Relaxed structures from a DFT study of F on O's site next to interstitial H in ZrO2 (P21/c); on the O site with 3 Zr at a mean 2.09 Å

They can include metastable forms, forms that only their symmetry keeps from distorting, and reference structures, such as a clean host or a free molecule. Many lattices were held, and may come from another functional. Learned potentials proposed many of the starting structures, and made any amorphous part.

A supercell with the defect (1 F, 1 H, 95 O and 48 Zr atoms, charge +1, net moment 1 μB), relaxed in HSE06:
145
Lattice="-4.2917 -10.4497 -5.2508 4.2917 -10.4497 5.2508 -11.1685 5.2249 5.2802" pbc="T T T"
Zr -3.42 -10.235 -3.734
O -4.993 -9.113 -2.722
O -4.498 -11.763 -2.477
O -4.492 -6.566 -2.487
O -7.765 -9.548 -1.861
O -2.6 -14.775 -1.833
O -2.628 -9.544 -1.835
O -2.621 -4.306 -1.791
Zr -6.057 -5.451 -1.513
Zr -6.038 -10.633 -1.45
Zr -3.813 -13.291 -1.102
Zr -8.971 -8.058 -1.086
Zr -3.798 -8.056 -1.094
O -2.116 -17.386 -0.772
O -7.27 -12.15 -0.784
O -2.114 -12.158 -0.79
O -12.346 -6.983 -0.804
O -7.263 -6.938 -0.776
O -2.101 -6.935 -0.789
O -0.238 -19.605 -0.118
O -5.386 -14.396 -0.118
O -0.23 -14.4 -0.12
O -10.516 -9.202 -0.109
O -5.381 -9.183 -0.095
O -0.235 -9.169 -0.126
O -10.525 -3.957 -0.101
O -5.267 -3.952 -0.079
O -0.199 -3.955 -0.139
O -4.936 -11.707 0.144
O -10.058 -6.498 0.147
O -4.948 -6.51 0.142
O -3.048 -13.963 0.79
O -8.193 -8.758 0.789
O -3.055 -8.718 0.81
O -13.366 -3.497 0.823
O -8.178 -3.529 0.8
F -2.997 -3.497 0.846
Zr -1.109 -2.32 1.026
Zr -1.333 -18.069 1.109
Zr -6.493 -12.841 1.117
Zr -1.346 -12.838 1.082
Zr -11.646 -7.614 1.122
Zr -6.519 -7.629 1.114
Zr -1.334 -7.612 1.098
Zr -11.654 -2.393 1.125
Zr -6.489 -2.399 1.112
Zr -4.239 -15.453 1.537
Zr 0.911 -15.452 1.532
Zr 0.915 -10.222 1.516
Zr -9.404 -5.007 1.544
Zr 0.929 -5.005 1.523
Zr -4.34 0.304 1.509
Zr -9.404 -10.237 1.553
Zr -4.243 -10.224 1.552
Zr -4.318 -5.096 1.596
O -2.533 -11.34 1.843
O -2.541 -6.078 1.814
O -7.66 -0.905 1.839
O -2.535 -16.583 1.857
O -7.688 -11.354 1.856
O -12.845 -6.135 1.86
O -7.69 -6.133 1.865
O -2.69 -1.092 1.913
H -3.249 -1.754 2.347
O -5.796 -14.327 2.517
O -0.656 -14.319 2.511
O -10.963 -9.111 2.526
O -5.806 -9.09 2.527
O -0.656 -9.109 2.504
O -10.966 -3.882 2.524
O -5.834 -3.891 2.538
O -0.619 -3.866 2.504
O -5.828 1.36 2.504
O -0.201 -11.795 2.742
O -0.219 -6.566 2.746
O -5.354 -17.012 2.756
O -10.51 -11.794 2.783
O -5.353 -11.786 2.767
O -10.507 -6.567 2.772
O -5.347 -6.547 2.756
O -5.325 -1.354 2.762
O -10.506 -1.344 2.768
O -8.628 -14.782 3.441
O -3.458 -14.771 3.428
O -3.479 -9.553 3.44
O -8.628 -9.544 3.432
O 1.676 -9.547 3.413
O -8.642 -4.327 3.441
O -3.469 -4.273 3.381
O -8.607 0.867 3.416
Zr -6.915 -15.895 3.748
Zr -6.926 -10.674 3.748
Zr -1.779 -10.664 3.725
Zr -12.085 -5.444 3.739
Zr -1.759 -5.417 3.719
Zr -12.073 -10.673 3.765
Zr -6.956 -5.447 3.759
Zr -12.065 -0.216 3.751
Zr -6.924 -0.24 3.752
Zr 0.464 -13.234 4.088
Zr 0.481 -8.053 4.142
Zr -9.792 2.382 4.135
Zr -9.824 -13.291 4.186
Zr -4.672 -13.284 4.166
Zr -9.84 -8.059 4.174
Zr -4.68 -8.059 4.179
Zr -4.713 -2.852 4.218
Zr -9.839 -2.83 4.173
O -8.119 -12.158 4.49
O -2.942 -12.18 4.467
O 2.208 -12.181 4.493
O -8.132 -6.94 4.493
O -2.978 -6.905 4.457
O -8.116 -1.723 4.486
O -6.239 -9.187 5.149
O -1.108 -9.158 5.129
O -6.26 -3.972 5.171
O -10.73 3.94 5.305
O -10.947 -11.71 5.418
O -5.777 -11.729 5.393
O -0.613 -11.706 5.377
O -10.949 -6.488 5.397
O -5.791 -6.501 5.377
O -0.633 -6.485 5.376
O -10.938 -1.266 5.4
O -5.792 -1.292 5.406
O 1.254 -8.787 6.035
O -9.07 -8.739 6.076
O -3.909 -8.726 6.051
O -9.065 -3.514 6.065
O -3.909 -3.523 6.056
O -9.047 1.699 6.053
Zr -7.356 -7.62 6.376
Zr -2.219 -7.575 6.351
Zr -7.362 -2.398 6.394
Zr -5.098 -10.24 6.786
Zr -5.121 -5.016 6.809
O -8.551 -11.336 7.124
O -8.563 -6.136 7.129
O -3.399 -6.108 7.097
O -8.554 -0.916 7.128
O -6.658 -9.114 7.766
O -6.676 -3.886 7.792
O -6.216 -6.57 7.985
Zr -7.777 -5.44 9.012
